Relaxed structures from a DFT study of an N vacancy near the interface of pseudomorphic Al0.25Ga0.75N on GaN(0001)

They can include metastable forms and reference structures, such as a clean host or a free molecule. Learned potentials proposed many of the starting structures, and made any amorphous part.

A periodic cell (Al40Ga280N319, charge +1), relaxed in HSE06:
639
Lattice="12.7344 11.0283 0 -12.7344 11.0283 0 0 0 25.7721" pbc="T T T"
N 0.002 1.841 0.709
N -4.778 4.595 0.71
N -1.59 4.595 0.71
N 1.59 4.595 0.71
N 4.777 4.595 0.71
N -6.368 7.355 0.665
N -3.185 7.357 0.709
N -0.001 7.353 0.666
N 3.183 7.354 0.711
N 6.366 7.352 0.666
N -11.14 10.11 0.709
N -7.961 10.114 0.704
N -4.776 10.113 0.704
N -1.596 10.11 0.709
N 1.592 10.109 0.71
N 4.772 10.108 0.71
N 7.96 10.108 0.71
N 11.14 10.109 0.71
N -9.547 12.867 0.659
N -6.368 12.872 0.706
N -3.19 12.867 0.659
N -0.004 12.869 0.709
N 3.181 12.867 0.665
N 6.366 12.869 0.71
N 9.551 12.867 0.665
N -4.78 15.623 0.71
N -1.593 15.623 0.71
N 1.588 15.623 0.71
N 4.776 15.623 0.71
N -3.185 18.383 0.711
N -0.001 18.381 0.666
N 3.183 18.385 0.709
Ga -3.185 3.671 1.336
Ga -0.002 3.677 1.349
Ga 3.181 3.671 1.338
Ga -4.781 6.436 1.336
Ga -1.588 6.437 1.336
Ga 1.585 6.437 1.338
Ga 4.779 6.44 1.34
Ga -9.552 9.191 1.349
Ga -6.368 9.185 1.336
Ga -3.185 9.191 1.349
Ga -0.001 9.186 1.336
Ga 3.182 9.192 1.35
Ga 6.366 9.187 1.337
Ga 9.55 9.192 1.35
Ga -11.138 11.951 1.335
Ga -7.965 11.951 1.34
Ga -4.771 11.951 1.34
Ga -1.599 11.951 1.335
Ga 1.595 11.951 1.336
Ga 4.769 11.951 1.335
Ga 7.963 11.951 1.335
Ga 11.137 11.951 1.336
Ga -3.183 14.699 1.338
Ga -0.001 14.705 1.35
Ga 3.182 14.699 1.336
Ga 6.366 14.705 1.348
Ga -4.781 17.468 1.34
Ga -1.588 17.466 1.338
Ga 1.586 17.465 1.336
Ga 4.779 17.464 1.336
Ga -0.001 20.214 1.336
Ga -6.368 14.707 1.355
N -3.184 3.675 3.291
N 0 3.677 3.3
N 3.183 3.674 3.291
N -4.779 6.436 3.291
N -1.591 6.435 3.291
N 1.589 6.435 3.292
N 4.776 6.434 3.293
N -9.55 9.192 3.298
N -6.368 9.19 3.289
N -3.186 9.192 3.298
N -0.002 9.189 3.291
N 3.182 9.19 3.3
N 6.366 9.188 3.292
N 9.55 9.19 3.3
N -11.14 11.95 3.29
N -7.961 11.95 3.291
N -4.776 11.95 3.291
N -1.597 11.95 3.29
N 1.591 11.949 3.291
N 4.772 11.949 3.291
N 7.96 11.949 3.291
N 11.141 11.949 3.291
N -6.368 14.705 3.301
N -3.186 14.702 3.291
N -0.002 14.705 3.3
N 3.182 14.703 3.291
N 6.366 14.705 3.299
N -4.779 17.462 3.293
N -1.591 17.463 3.292
N 1.589 17.464 3.291
N 4.776 17.464 3.291
N 0 20.217 3.291
Ga -0.001 1.838 3.931
Ga -4.776 4.596 3.93
Ga -1.594 4.596 3.93
Ga 1.591 4.597 3.932
Ga 4.773 4.597 3.934
Ga -6.368 7.353 3.933
Ga -3.185 7.352 3.93
Ga -0.002 7.353 3.934
Ga 3.182 7.352 3.932
Ga 6.366 7.353 3.936
Ga -11.144 10.111 3.931
Ga -7.959 10.11 3.932
Ga -4.778 10.11 3.932
Ga -1.593 10.111 3.931
Ga 1.589 10.111 3.931
Ga 4.775 10.111 3.931
Ga 7.957 10.111 3.931
Ga 11.143 10.111 3.931
Ga -9.552 12.867 3.936
Ga -6.368 12.866 3.935
Ga -3.185 12.867 3.936
Ga -0.002 12.866 3.931
Ga 3.182 12.867 3.933
Ga 6.366 12.866 3.93
Ga 9.55 12.867 3.933
Ga -4.775 15.625 3.934
Ga -1.593 15.625 3.932
Ga 1.592 15.625 3.93
Ga 4.773 15.624 3.93
Ga -3.184 18.381 3.932
Ga -0.001 18.381 3.934
Ga 3.183 18.38 3.93
N 0 1.838 5.886
N -4.776 4.596 5.886
N -1.593 4.596 5.886
N 1.592 4.595 5.887
N 4.774 4.595 5.888
N -6.368 7.354 5.887
N -3.185 7.353 5.886
N -0.001 7.353 5.888
N 3.183 7.352 5.887
N 6.366 7.352 5.889
N -11.143 10.11 5.886
N -7.959 10.111 5.887
N -4.777 10.111 5.887
N -1.593 10.11 5.886
N 1.59 10.11 5.886
N 4.774 10.109 5.886
N 7.957 10.109 5.886
N 11.142 10.11 5.886
N -9.551 12.867 5.889
N -6.368 12.866 5.888
N -3.186 12.867 5.889
N -0.002 12.866 5.886
N 3.182 12.867 5.888
N 6.366 12.866 5.886
N 9.55 12.867 5.888
N -4.777 15.623 5.888
N -1.594 15.624 5.887
N 1.59 15.624 5.886
N 4.774 15.624 5.886
N -3.185 18.38 5.887
N -0.001 18.381 5.888
N 3.182 18.381 5.886
Ga -3.185 3.677 6.523
Ga -0.001 3.676 6.524
Ga 3.182 3.677 6.526
Ga -4.776 6.433 6.523
Ga -1.593 6.433 6.524
Ga 1.591 6.433 6.524
Ga 4.774 6.434 6.526
Ga -9.552 9.191 6.524
Ga -6.368 9.191 6.525
Ga -3.185 9.191 6.524
Ga -0.001 9.191 6.524
Ga 3.182 9.191 6.524
Ga 6.366 9.191 6.524
Ga 9.55 9.191 6.524
Ga -11.144 11.947 6.525
Ga -7.96 11.947 6.526
Ga -4.777 11.947 6.526
Ga -1.593 11.947 6.525
Ga 1.59 11.947 6.523
Ga 4.774 11.947 6.523
Ga 7.958 11.947 6.523
Ga 11.142 11.947 6.523
Ga -6.368 14.705 6.527
Ga -3.185 14.705 6.526
Ga -0.001 14.705 6.524
Ga 3.182 14.705 6.523
Ga 6.366 14.705 6.523
Ga -4.776 17.462 6.526
Ga -1.593 17.462 6.524
Ga 1.591 17.462 6.524
Ga 4.774 17.462 6.523
Ga -0.001 20.219 6.524
N -3.185 3.676 8.479
N -0.001 3.676 8.482
N 3.183 3.676 8.481
N -4.776 6.434 8.479
N -1.593 6.433 8.479
N 1.591 6.433 8.48
N 4.774 6.432 8.481
N -9.552 9.191 8.482
N -6.368 9.191 8.48
N -3.185 9.191 8.482
N -0.002 9.191 8.479
N 3.182 9.19 8.482
N 6.366 9.19 8.48
N 9.55 9.19 8.482
N -11.143 11.947 8.48
N -7.96 11.948 8.482
N -4.777 11.948 8.482
N -1.594 11.947 8.48
N 1.59 11.947 8.479
N 4.774 11.947 8.479
N 7.958 11.947 8.479
N 11.142 11.947 8.479
N -6.368 14.704 8.484
N -3.185 14.704 8.481
N -0.002 14.704 8.482
N 3.182 14.705 8.479
N 6.366 14.705 8.481
N -4.777 17.461 8.481
N -1.593 17.461 8.48
N 1.591 17.462 8.479
N 4.774 17.462 8.479
N -0.001 20.219 8.479
Ga -0.001 1.837 9.116
Ga -4.776 4.596 9.115
Ga -1.594 4.596 9.116
Ga 1.592 4.596 9.117
Ga 4.773 4.596 9.119
Ga -6.368 7.352 9.114
Ga -3.185 7.351 9.116
Ga -0.001 7.352 9.114
Ga 3.182 7.351 9.117
Ga 6.366 7.352 9.115
Ga -11.145 10.11 9.117
Ga -7.959 10.11 9.118
Ga -4.778 10.11 9.118
Ga -1.592 10.11 9.117
Ga 1.589 10.11 9.116
Ga 4.775 10.11 9.116
Ga 7.957 10.11 9.116
Ga 11.143 10.11 9.116
Ga -9.552 12.866 9.116
Ga -6.368 12.865 9.119
Ga -3.185 12.866 9.116
Ga -0.001 12.865 9.117
Ga 3.182 12.866 9.113
Ga 6.366 12.865 9.115
Ga 9.55 12.866 9.113
Ga -4.775 15.624 9.119
Ga -1.594 15.624 9.117
Ga 1.592 15.624 9.116
Ga 4.773 15.624 9.115
Ga -3.185 18.379 9.117
Ga -0.001 18.381 9.114
Ga 3.182 18.379 9.116
N -0.001 1.835 11.075
N -4.774 4.596 11.073
N -1.595 4.596 11.074
N 1.594 4.596 11.076
N 4.772 4.596 11.078
N -3.185 7.35 11.074
N 3.183 7.349 11.075
N -6.368 7.352 11.069
N -0.001 7.352 11.069
N 6.366 7.351 11.071
N -11.146 10.111 11.075
N -7.958 10.111 11.076
N -4.779 10.111 11.076
N -1.591 10.111 11.075
N 1.588 10.11 11.074
N 4.776 10.11 11.074
N 7.956 10.11 11.074
N 11.144 10.11 11.074
N -9.551 12.866 11.072
N -6.368 12.863 11.078
N -3.185 12.866 11.072
N -0.002 12.863 11.075
N 3.182 12.866 11.068
N 6.366 12.863 11.073
N 9.55 12.866 11.068
N -4.775 15.624 11.078
N -1.596 15.624 11.076
N 1.592 15.624 11.074
N 4.772 15.624 11.073
N -3.185 18.377 11.075
N -0.001 18.38 11.069
N 3.182 18.378 11.074
Ga -3.185 3.673 11.71
Ga -0.001 3.676 11.699
Ga 3.183 3.674 11.713
Ga -4.778 6.433 11.71
Ga -1.591 6.434 11.71
Ga 1.589 6.434 11.711
Ga 4.776 6.434 11.713
Ga -9.552 9.189 11.7
Ga -6.368 9.187 11.711
Ga -3.184 9.189 11.7
Ga -0.001 9.188 11.71
Ga 3.183 9.19 11.699
Ga 6.366 9.188 11.711
Ga 9.55 9.19 11.699
Ga -11.142 11.948 11.712
Ga -7.962 11.948 11.713
Ga -4.774 11.948 11.713
Ga -1.595 11.948 11.712
Ga 1.593 11.948 11.71
Ga 4.772 11.948 11.71
Ga 7.96 11.948 11.71
Ga 11.139 11.948 11.71
Ga -6.368 14.704 11.702
Ga -3.185 14.702 11.713
Ga -0.001 14.704 11.699
Ga 3.182 14.702 11.71
Ga 6.366 14.704 11.698
Ga -4.779 17.462 11.713
Ga -1.591 17.462 11.711
Ga 1.588 17.462 11.71
Ga 4.776 17.462 11.71
Ga -0.001 20.216 11.711
N -0.001 3.675 13.649
N 3.182 9.19 13.649
N 9.55 9.19 13.649
N -0.002 14.704 13.65
N 6.366 14.704 13.648
N -3.184 3.64 13.672
N 3.184 3.641 13.678
N -4.807 6.45 13.672
N -1.563 6.45 13.673
N 4.804 6.449 13.677
N 1.561 6.45 13.674
N -9.552 9.19 13.651
N -6.368 9.155 13.676
N -3.185 9.19 13.651
N -0.002 9.155 13.673
N 6.366 9.155 13.673
N -11.113 11.964 13.675
N -7.99 11.964 13.678
N -4.747 11.964 13.678
N -1.624 11.964 13.675
N 1.62 11.964 13.673
N 4.744 11.964 13.672
N 7.988 11.964 13.672
N 11.112 11.964 13.673
N -6.368 14.703 13.655
N -3.186 14.669 13.678
N 3.182 14.669 13.672
N -4.807 17.477 13.677
N -1.563 17.478 13.674
N 1.56 17.478 13.673
N 4.804 17.478 13.672
N -0.001 20.183 13.673
Ga -0.002 1.839 14.287
Ga -4.778 4.593 14.286
Ga -1.592 4.593 14.286
Ga 1.588 4.595 14.287
Ga 4.776 4.594 14.291
Al -6.368 7.349 14.272
Ga -3.185 7.352 14.286
Al -0.002 7.352 14.273
Ga 3.182 7.354 14.287
Al 6.366 7.353 14.274
Ga -11.143 10.108 14.287
Ga -7.962 10.106 14.286
Ga -4.775 10.106 14.286
Ga -1.594 10.108 14.287
Ga 1.592 10.108 14.287
Ga 4.773 10.109 14.287
Ga 7.959 10.109 14.287
Ga 11.14 10.108 14.287
Al -9.553 12.866 14.275
Ga -6.368 12.867 14.287
Al -3.184 12.866 14.275
Ga -0.001 12.868 14.287
Al 3.182 12.866 14.273
Ga 6.366 12.867 14.287
Al 9.549 12.866 14.273
Ga -4.779 15.622 14.291
Ga -1.59 15.623 14.287
Ga 1.59 15.622 14.286
Ga 4.776 15.621 14.286
Ga -3.184 18.382 14.287
Al -0.001 18.38 14.273
Ga 3.182 18.38 14.286
N 0 1.872 16.246
N -4.807 4.576 16.244
N -1.562 4.577 16.245
N 1.561 4.577 16.247
N -6.368 7.35 16.169
N -3.185 7.386 16.245
N -0.001 7.352 16.17
N 3.183 7.386 16.247
N 6.366 7.352 16.172
N -11.113 10.091 16.247
N -1.624 10.091 16.247
N 1.621 10.091 16.245
N 4.744 10.091 16.245
N 7.988 10.091 16.245
N 11.111 10.091 16.245
N -9.55 12.865 16.176
N -3.187 12.865 16.176
N -0.002 12.901 16.247
N 3.182 12.865 16.169
N 6.366 12.9 16.245
N 9.55 12.865 16.169
N -1.563 15.605 16.247
N 1.56 15.605 16.245
N 4.804 15.604 16.244
N -3.185 18.415 16.247
N -0.001 18.38 16.17
N 3.182 18.414 16.245
N 4.808 4.575 16.257
N -7.99 10.091 16.25
N -4.746 10.091 16.25
N -6.368 12.899 16.256
N -4.81 15.603 16.257
Ga -3.185 3.667 16.846
Al -0.002 3.676 16.842
Ga 3.179 3.669 16.845
Ga -4.783 6.434 16.845
Ga -1.586 6.436 16.845
Ga 1.582 6.438 16.845
Ga 4.781 6.44 16.845
Al -9.555 9.186 16.84
Ga -6.368 9.175 16.842
Al -3.182 9.186 16.84
Ga 0 9.181 16.845
Al 3.182 9.191 16.842
Ga 6.366 9.184 16.846
Al 9.55 9.191 16.842
Ga -11.139 11.949 16.846
Ga -7.968 11.947 16.838
Ga -4.769 11.947 16.838
Ga -1.597 11.949 16.846
Ga 1.598 11.951 16.846
Ga 4.767 11.952 16.846
Ga 7.965 11.952 16.846
Ga 11.134 11.951 16.846
Al -6.368 14.7 16.847
Ga -3.182 14.697 16.845
Al 0 14.704 16.842
Ga 3.182 14.695 16.846
Al 6.366 14.703 16.842
Ga -4.784 17.469 16.845
Ga -1.585 17.466 16.845
Ga 1.583 17.464 16.845
Ga 4.781 17.462 16.845
Ga -0.002 20.209 16.845
N 0 3.676 18.736
N -9.552 9.188 18.736
N -3.185 9.188 18.736
N 3.182 9.191 18.736
N 9.55 9.191 18.736
N -0.002 14.704 18.736
N 6.366 14.703 18.735
N -3.184 3.637 18.805
N 3.183 3.638 18.808
N -4.808 6.449 18.804
N -1.56 6.451 18.805
N 1.558 6.452 18.805
N 4.808 6.45 18.808
N -6.368 9.146 18.803
N -0.002 9.153 18.805
N 6.366 9.153 18.806
N -11.106 11.966 18.808
N -7.988 11.962 18.82
N -4.749 11.962 18.82
N -1.63 11.966 18.808
N 1.621 11.966 18.805
N 4.741 11.966 18.805
N 7.991 11.966 18.805
N 11.111 11.966 18.805
N -6.368 14.688 18.768
N -3.185 14.667 18.808
N 3.181 14.666 18.805
N -4.81 17.479 18.808
N -1.56 17.48 18.805
N 1.558 17.479 18.805
N 4.806 17.478 18.804
N 0 20.181 18.805
Ga -0.001 1.846 19.406
Ga -4.783 4.588 19.407
Ga -1.588 4.59 19.407
Ga 1.579 4.594 19.406
Ga 4.771 4.597 19.4
Al -6.368 7.343 19.404
Ga -3.184 7.354 19.406
Al -0.003 7.352 19.406
Ga 3.179 7.363 19.404
Al 6.366 7.356 19.406
Ga -11.138 10.104 19.405
Ga -7.967 10.088 19.399
Ga -4.77 10.088 19.399
Ga -1.599 10.104 19.405
Ga 1.597 10.106 19.407
Ga 4.767 10.107 19.407
Ga 7.965 10.107 19.407
Ga 11.136 10.106 19.407
Al -9.555 12.869 19.402
Ga -6.368 12.854 19.388
Al -3.182 12.869 19.402
Ga -0.001 12.874 19.406
Al 3.182 12.866 19.407
Ga 6.366 12.873 19.408
Al 9.55 12.866 19.407
Ga -4.773 15.625 19.4
Ga -1.582 15.622 19.406
Ga 1.585 15.618 19.407
Ga 4.781 15.616 19.407
Ga -3.181 18.391 19.404
Al 0 18.381 19.406
Ga 3.182 18.383 19.406
N -6.368 7.349 21.295
N -0.003 7.353 21.297
N 6.366 7.353 21.298
N -9.526 12.871 21.296
N -3.21 12.871 21.296
N 3.179 12.866 21.297
N 9.553 12.866 21.297
N 0 18.381 21.297
N 0.009 1.876 21.366
N -4.808 4.575 21.366
N -1.559 4.577 21.366
N 1.562 4.576 21.366
N 4.802 4.579 21.363
N -3.187 7.39 21.365
N 3.178 7.393 21.365
N -11.107 10.092 21.365
N -7.985 10.089 21.36
N -4.752 10.089 21.36
N -1.63 10.092 21.365
N 1.619 10.092 21.366
N 4.741 10.091 21.366
N 7.991 10.091 21.366
N 11.113 10.092 21.366
N -0.011 12.905 21.366
N 6.366 12.903 21.366
N -4.804 15.608 21.363
N -1.564 15.604 21.366
N 1.557 15.605 21.366
N 4.806 15.603 21.366
N -3.181 18.421 21.365
N 3.184 18.418 21.365
Ga -3.184 3.667 21.97
Al -0.002 3.677 21.972
Ga 3.174 3.672 21.977
Ga -4.783 6.432 21.97
Ga -1.586 6.436 21.97
Ga 1.579 6.44 21.971
Ga 4.774 6.464 21.974
Al -9.557 9.184 21.972
Ga -6.368 9.166 21.972
Al -3.18 9.184 21.972
Ga -0.001 9.182 21.97
Al 3.179 9.196 21.971
Ga 6.366 9.19 21.971
Al 9.552 9.196 21.971
Ga -11.136 11.947 21.971
Ga -7.975 11.928 21.963
Ga -4.762 11.928 21.963
Ga -1.6 11.947 21.971
Ga 1.596 11.953 21.97
Ga 4.766 11.954 21.97
Ga 7.966 11.954 21.97
Ga 11.136 11.953 21.97
Ga -3.177 14.7 21.977
Al -0.001 14.706 21.972
Ga 3.182 14.695 21.97
Al 6.366 14.703 21.971
Al -6.368 14.845 22.01
Ga -4.776 17.493 21.974
Ga -1.582 17.468 21.971
Ga 1.584 17.465 21.97
Ga 4.781 17.46 21.97
Ga -0.001 20.21 21.97
N -3.184 3.637 23.926
N 3.183 3.64 23.926
N 0 3.677 23.864
N -4.811 6.453 23.926
N -1.56 6.455 23.926
N 1.556 6.455 23.926
N 4.809 6.453 23.925
N -6.368 9.149 23.923
N -9.549 9.194 23.862
N -3.188 9.194 23.862
N -0.004 9.152 23.926
N 3.181 9.191 23.864
N 6.366 9.151 23.926
N 9.551 9.191 23.864
N -11.103 11.969 23.923
N -7.981 11.975 23.904
N -4.755 11.975 23.904
N -1.634 11.969 23.923
N 1.622 11.968 23.926
N 4.739 11.968 23.926
N 7.993 11.968 23.926
N 11.11 11.968 23.926
N -6.368 14.703 23.858
N -3.185 14.668 23.926
N -0.003 14.706 23.864
N 3.181 14.665 23.926
N 6.366 14.705 23.864
N -4.811 17.481 23.925
N -1.558 17.483 23.926
N 1.557 17.483 23.926
N 4.808 17.482 23.926
N 0.001 20.181 23.926
Ga -0.001 1.845 24.531
Ga -4.781 4.591 24.53
Ga -1.59 4.593 24.531
Ga 1.581 4.597 24.534
Ga 4.765 4.602 24.541
Al -6.368 7.347 24.541
Ga -3.186 7.356 24.531
Al -0.003 7.354 24.54
Ga 3.178 7.362 24.534
Al 6.366 7.357 24.543
Ga -11.139 10.107 24.531
Ga -7.962 10.1 24.53
Ga -4.775 10.1 24.53
Ga -1.598 10.107 24.531
Ga 1.593 10.109 24.531
Ga 4.769 10.109 24.531
Ga 7.963 10.109 24.531
Ga 11.139 10.109 24.531
Al -9.554 12.872 24.537
Ga -6.368 12.872 24.539
Al -3.183 12.872 24.537
Ga -0.002 12.873 24.531
Al 3.181 12.867 24.539
Ga 6.366 12.872 24.53
Al 9.551 12.867 24.539
Ga -4.767 15.63 24.541
Ga -1.583 15.625 24.534
Ga 1.588 15.622 24.531
Ga 4.779 15.619 24.53
Ga -3.18 18.39 24.533
Al 0.001 18.382 24.54
Ga 3.183 18.384 24.531
